Relaxed surfaces of Zr5N6 (C2/m)

Miller indices refer to the conventional cell with roughly a = 5.6 Å, b = 9.7 Å, c = 5.6 Å, beta = 109.3°. A slab's termination, or an adsorbate's site, needn't be the most stable one. Unless it was free, the lattice is the bulk crystal's, which may come from another functional.

A (021) slab (18 N and 15 Zr atoms), relaxed in r2SCAN:
33
Lattice="5.5901 0 0 0.9495 7.1334 0 0 0 25.0266" pbc="T T F"
N 2.563 2.421 7.691
Zr 1.677 0.609 7.965
N 1.775 5.644 8.192
Zr 1.046 3.587 8.481
N 5.551 1.45 8.578
Zr 5.714 6.53 9.182
N 4.751 4.486 9.308
Zr 3.787 2.424 9.446
N 2.836 0.351 9.709
Zr 2.891 5.497 10.11
N 1.922 3.518 10.384
N 0.928 6.349 11.065
Zr 5.561 4.314 11.432
N 4.555 2.32 11.621
Zr 3.723 0.286 11.981
N 3.694 5.321 12.15
Zr 2.795 3.272 12.513
N 1.896 1.222 12.877
Zr 1.867 6.258 13.046
N 1.035 4.224 13.405
Zr 5.619 2.229 13.594
N 4.662 0.195 13.962
N 3.668 3.025 14.642
Zr 2.699 1.046 14.916
N 2.754 6.193 15.318
Zr 1.803 4.12 15.58
N 0.839 2.057 15.719
Zr 5.466 0.013 15.844
N 5.63 5.093 16.449
Zr 4.545 2.957 16.546
N 3.815 0.9 16.835
Zr 3.913 5.935 17.061
N 3.027 4.123 17.335

A (021) slab with H added as an adsorbate (1 H, 18 N and 15 Zr atoms), relaxed in r2SCAN with the first 22 atoms held:
34
Lattice="5.5901 0 0 0.9495 7.1334 0 0 0 25.0266" pbc="T T F"
N 2.563 2.421 6.441
Zr 1.677 0.609 6.715
N 1.775 5.644 6.942
Zr 1.046 3.587 7.231
N 5.551 1.45 7.328
Zr 5.714 6.53 7.932
N 4.751 4.486 8.058
Zr 3.787 2.424 8.196
N 2.836 0.351 8.459
Zr 2.891 5.497 8.86
N 1.922 3.518 9.134
N 0.928 6.349 9.815
Zr 5.561 4.314 10.182
N 4.555 2.32 10.371
Zr 3.723 0.286 10.731
N 3.694 5.321 10.9
Zr 2.795 3.272 11.263
N 1.896 1.222 11.627
Zr 1.867 6.258 11.796
N 1.035 4.224 12.155
Zr 5.619 2.229 12.344
N 4.662 0.195 12.712
N 3.662 3.027 13.368
Zr 2.754 1.031 13.637
N 2.73 6.22 14.022
Zr 1.751 4.126 14.317
N 0.836 2.094 14.426
Zr 6.438 7.126 14.778
N 5.612 5.098 15.19
Zr 4.533 3.017 15.283
N 3.814 0.938 15.535
Zr 3.746 6.003 15.852
N 3.012 4.136 16.032
H 2.043 7.012 16.501

A (021) slab with H added as an adsorbate (1 H, 18 N and 15 Zr atoms), relaxed in r2SCAN with the first 22 atoms held:
34
Lattice="5.5901 0 0 0.9495 7.1334 0 0 0 25.0266" pbc="T T F"
N 2.563 2.421 6.441
Zr 1.677 0.609 6.715
N 1.775 5.644 6.942
Zr 1.046 3.587 7.231
N 5.551 1.45 7.328
Zr 5.714 6.53 7.932
N 4.751 4.486 8.058
Zr 3.787 2.424 8.196
N 2.836 0.351 8.459
Zr 2.891 5.497 8.86
N 1.922 3.518 9.134
N 0.928 6.349 9.815
Zr 5.561 4.314 10.182
N 4.555 2.32 10.371
Zr 3.723 0.286 10.731
N 3.694 5.321 10.9
Zr 2.795 3.272 11.263
N 1.896 1.222 11.627
Zr 1.867 6.258 11.796
N 1.035 4.224 12.155
Zr 5.619 2.229 12.344
N 4.662 0.195 12.712
N 3.67 3.036 13.401
Zr 2.662 1.059 13.689
N 2.761 6.168 14.067
Zr 1.75 4.131 14.248
N 0.834 2.047 14.491
Zr 5.458 0.013 14.599
N 5.61 5.062 15.185
Zr 4.585 2.948 15.253
N 3.771 0.88 15.618
Zr 3.919 5.962 15.787
N 2.991 4.11 16.282
H 2.378 3.642 16.944
